Relaxed structures from a DFT study of gaseous Hf(MeCp)2(OMe); name: methoxobis(methylcyclopentadienyl)hafnium

They can include metastable forms and fragments. An ion may have rearranged or come apart. Learned potentials proposed many of the starting structures.

The neutral form of Hf(MeCp)2(OMe) (13 C, 17 H, 1 Hf and 1 O atoms, doublet), relaxed in ωB97X-D3(BJ):
32
pbc="F F F"
Hf 0.197 0.261 0.342
C 1.002 2.499 -0.442
C 1.132 1.618 -1.539
C 0.374 1.69 -2.834
C 2.097 0.627 -1.182
C 2.588 0.944 0.118
C 1.89 2.082 0.59
H 0.308 3.339 -0.387
H 0.931 2.278 -3.583
H 0.205 0.685 -3.25
H -0.609 2.16 -2.686
H 2.46 -0.169 -1.833
H 3.355 0.392 0.659
H 2.031 2.575 1.552
C 0.888 -1.956 1.208
C -0.532 -2.015 1.122
C -1.326 -2.915 0.216
C -1.051 -1.071 2.037
C 0.032 -0.423 2.701
C 1.232 -0.998 2.202
H 1.582 -2.578 0.642
H -1.521 -3.884 0.705
H -2.297 -2.467 -0.041
H -0.784 -3.113 -0.72
H -2.11 -0.847 2.177
H -0.049 0.314 3.499
H 2.241 -0.743 2.522
C -2.889 0.337 -0.763
O -1.533 0.534 -0.537
H -3.413 1.301 -0.898
H -3.054 -0.265 -1.677
H -3.376 -0.192 0.08

The cation of Hf(MeCp)2(OMe) (13 C, 17 H, 1 Hf and 1 O atoms, charge +1, singlet), relaxed in ωB97X-D3(BJ):
32
pbc="F F F"
Hf 0.334 -0.067 0.118
C 0.975 2.272 -0.282
C 1.071 1.638 -1.548
C 0.257 1.953 -2.768
C 2.091 0.648 -1.44
C 2.667 0.725 -0.137
C 1.97 1.719 0.585
H 0.281 3.077 -0.032
H 0.781 2.703 -3.38
H 0.103 1.06 -3.39
H -0.724 2.364 -2.495
H 2.42 -0.011 -2.247
H 3.494 0.118 0.232
H 2.169 2.032 1.61
C -0.124 -2.327 0.973
C -0.904 -1.453 1.767
C -2.403 -1.417 1.85
C 0.007 -0.616 2.485
C 1.335 -1.026 2.182
C 1.261 -2.059 1.219
H -0.52 -3.086 0.294
H -2.742 -2.009 2.715
H -2.78 -0.392 1.982
H -2.861 -1.845 0.948
H -0.275 0.156 3.205
H 2.246 -0.6 2.599
H 2.106 -2.594 0.782
C -2.493 -0.197 -1.593
O -1.272 -0.082 -0.902
H -2.428 0.302 -2.573
H -2.743 -1.259 -1.75
H -3.299 0.273 -1.008

The anion of Hf(MeCp)2(OMe) (13 C, 17 H, 1 Hf and 1 O atoms, charge -1, singlet), relaxed in ωB97X-D3(BJ):
32
pbc="F F F"
Hf 0.259 0.239 0.32
C 0.909 2.548 -0.505
C 1.229 1.65 -1.536
C 0.567 1.577 -2.883
C 2.202 0.716 -1.041
C 2.515 1.124 0.308
C 1.667 2.226 0.662
H 0.116 3.296 -0.557
H 1.293 1.737 -3.7
H 0.1 0.587 -3.026
H -0.227 2.334 -2.972
H 2.749 -0.006 -1.646
H 3.286 0.688 0.94
H 1.69 2.798 1.588
C 0.828 -2.008 0.984
C -0.602 -2.024 1.11
C -1.529 -2.805 0.221
C -0.978 -1.098 2.093
C 0.187 -0.471 2.64
C 1.315 -1.089 1.991
H 1.417 -2.731 0.42
H -1.298 -3.883 0.255
H -2.58 -2.67 0.521
H -1.428 -2.472 -0.827
H -2.009 -0.822 2.326
H 0.21 0.188 3.507
H 2.36 -0.923 2.244
C -2.872 0.253 -0.687
O -1.523 0.503 -0.603
H -3.455 1.186 -0.852
H -3.116 -0.431 -1.53
H -3.282 -0.218 0.234
